Relaxed structures from a DFT study of Ti(CH3)Br3 adsorbed on Al-terminated Al3Ti(110)

They can include metastable forms and reference structures, such as a clean host or a free molecule. Learned potentials proposed many of the starting structures, and made any amorphous part.

A slab (Al66Br3CH3Ti19), relaxed in rev-vdW-DF2 with the first 48 atoms held:
92
Lattice="10.842 0 0 -2.7105 12.9145 0 0 0 25" pbc="T T F"
Al 1.355 2.152 6
Al 4.066 2.152 6
Al 6.776 2.152 6
Al 9.487 2.152 6
Al -1.355 6.457 6
Al 1.355 6.457 6
Al 4.066 6.457 6
Al 6.776 6.457 6
Al -1.355 10.762 6
Al 1.355 10.762 6
Al 4.066 10.762 6
Al 6.776 10.762 6
Al 0 0 7.355
Ti 2.711 0 7.355
Al 5.421 0 7.355
Ti 8.132 0 7.355
Ti 0 4.305 7.355
Al 2.71 4.305 7.355
Ti 5.421 4.305 7.355
Al 8.132 4.305 7.355
Al 0 8.61 7.355
Ti 2.711 8.61 7.355
Al 5.421 8.61 7.355
Ti 8.131 8.61 7.355
Al 1.355 2.152 8.71
Al 4.066 2.152 8.71
Al 6.776 2.152 8.71
Al 9.487 2.152 8.71
Al -1.355 6.457 8.71
Al 1.355 6.457 8.71
Al 4.066 6.457 8.71
Al 6.776 6.457 8.71
Al -1.355 10.762 8.71
Al 1.355 10.762 8.71
Al 4.066 10.762 8.71
Al 6.776 10.762 8.71
Ti 0 0 10.066
Al 2.711 0 10.066
Ti 5.421 0 10.066
Al 8.132 0 10.066
Al 0 4.305 10.066
Ti 2.71 4.305 10.066
Al 5.421 4.305 10.066
Ti 8.132 4.305 10.066
Ti 0 8.61 10.066
Al 2.711 8.61 10.066
Ti 5.421 8.61 10.066
Al 8.131 8.61 10.066
Al 1.355 2.15 11.368
Al 4.068 2.157 11.434
Al 6.783 2.156 11.383
Al 9.492 2.153 11.366
Al 4.061 6.449 11.392
Al -1.352 6.459 11.378
Al 1.352 6.457 11.366
Al 6.777 6.454 11.411
Al -1.355 10.764 11.411
Al 1.355 10.77 11.412
Al 4.064 10.764 11.412
Al 6.774 10.755 11.41
Ti 2.707 0.027 12.786
Ti 8.139 0.012 12.765
Ti 0.002 4.305 12.763
Ti 2.706 8.595 12.777
Ti 8.138 8.591 12.78
Al 2.701 4.304 12.908
Ti 5.427 4.301 12.852
Al 8.148 4.31 12.928
Al 8.132 12.875 12.945
Al 5.417 0.043 13.003
Al 0.001 8.647 12.956
Al 5.424 8.581 13.01
Al 1.325 2.136 13.989
Al 9.525 2.14 13.997
Al -1.325 6.468 14.014
Al 1.323 6.469 14.003
Al 6.827 2.126 14.087
Al 4.033 6.462 14.101
Al -1.353 10.764 14.072
Al 1.362 10.773 14.069
Al 4.068 10.765 14.067
Al 6.773 10.757 14.068
Al 4.037 2.196 14.214
Al 6.806 6.457 14.15
Ti 5.367 4.202 15.609
C 3.882 2.525 16.322
H 4.008 1.446 16.526
H 2.824 2.791 16.469
Br 3.525 5.782 16.523
Br 7.112 2.506 16.566
Br 6.996 6.018 16.609
H 4.43 3.002 17.168

A slab (Al66Br3CH3Ti19, net moment 0.2 μB), relaxed in rev-vdW-DF2 with the first 48 atoms held:
92
Lattice="10.842 0 0 -2.7105 12.9145 0 0 0 25" pbc="T T F"
Al 1.355 2.152 6
Al 4.066 2.152 6
Al 6.776 2.152 6
Al 9.487 2.152 6
Al -1.355 6.457 6
Al 1.355 6.457 6
Al 4.066 6.457 6
Al 6.776 6.457 6
Al -1.355 10.762 6
Al 1.355 10.762 6
Al 4.066 10.762 6
Al 6.776 10.762 6
Al 0 0 7.355
Ti 2.711 0 7.355
Al 5.421 0 7.355
Ti 8.132 0 7.355
Ti 0 4.305 7.355
Al 2.71 4.305 7.355
Ti 5.421 4.305 7.355
Al 8.132 4.305 7.355
Al 0 8.61 7.355
Ti 2.711 8.61 7.355
Al 5.421 8.61 7.355
Ti 8.131 8.61 7.355
Al 1.355 2.152 8.71
Al 4.066 2.152 8.71
Al 6.776 2.152 8.71
Al 9.487 2.152 8.71
Al -1.355 6.457 8.71
Al 1.355 6.457 8.71
Al 4.066 6.457 8.71
Al 6.776 6.457 8.71
Al -1.355 10.762 8.71
Al 1.355 10.762 8.71
Al 4.066 10.762 8.71
Al 6.776 10.762 8.71
Ti 0 0 10.066
Al 2.711 0 10.066
Ti 5.421 0 10.066
Al 8.132 0 10.066
Al 0 4.305 10.066
Ti 2.71 4.305 10.066
Al 5.421 4.305 10.066
Ti 8.132 4.305 10.066
Ti 0 8.61 10.066
Al 2.711 8.61 10.066
Ti 5.421 8.61 10.066
Al 8.131 8.61 10.066
Al 1.344 2.143 11.442
Al 4.072 2.141 11.396
Al 6.78 2.15 11.364
Al 9.481 2.156 11.371
Al 1.347 6.467 11.405
Al 4.072 6.469 11.419
Al 6.783 6.457 11.372
Al 9.48 6.462 11.364
Al -1.353 10.765 11.413
Al 1.356 10.763 11.41
Al 4.065 10.761 11.412
Al 6.778 10.764 11.415
Ti -0.012 4.311 12.741
Ti 5.427 4.302 12.747
Ti 2.711 0.002 12.761
Ti 8.134 0.001 12.773
Ti 2.708 8.612 12.765
Ti 8.129 8.612 12.772
Al 2.71 4.303 12.881
Al 8.129 4.309 12.936
Al 0.012 0.019 13.013
Al -0.001 8.626 12.984
Al 5.415 8.616 12.988
Al 2.711 12.901 12.969
Al 6.793 2.156 13.989
Al 9.47 2.158 13.985
Al 6.783 6.456 13.999
Al 9.465 6.464 13.986
Al 4.067 2.119 14.101
Al 1.361 6.477 14.117
Al 4.066 10.748 14.072
Al -1.357 10.784 14.07
Al 1.353 10.767 14.068
Al 6.778 10.768 14.07
Al 1.359 2.213 14.226
Al 4.054 6.463 14.161
Ti 2.681 4.208 15.603
C 1.181 2.605 16.361
H 1.219 1.505 16.486
H 0.146 2.946 16.495
Br 4.41 2.475 16.596
Br 0.882 5.849 16.561
Br 4.355 6.016 16.624
H 1.751 2.956 17.249
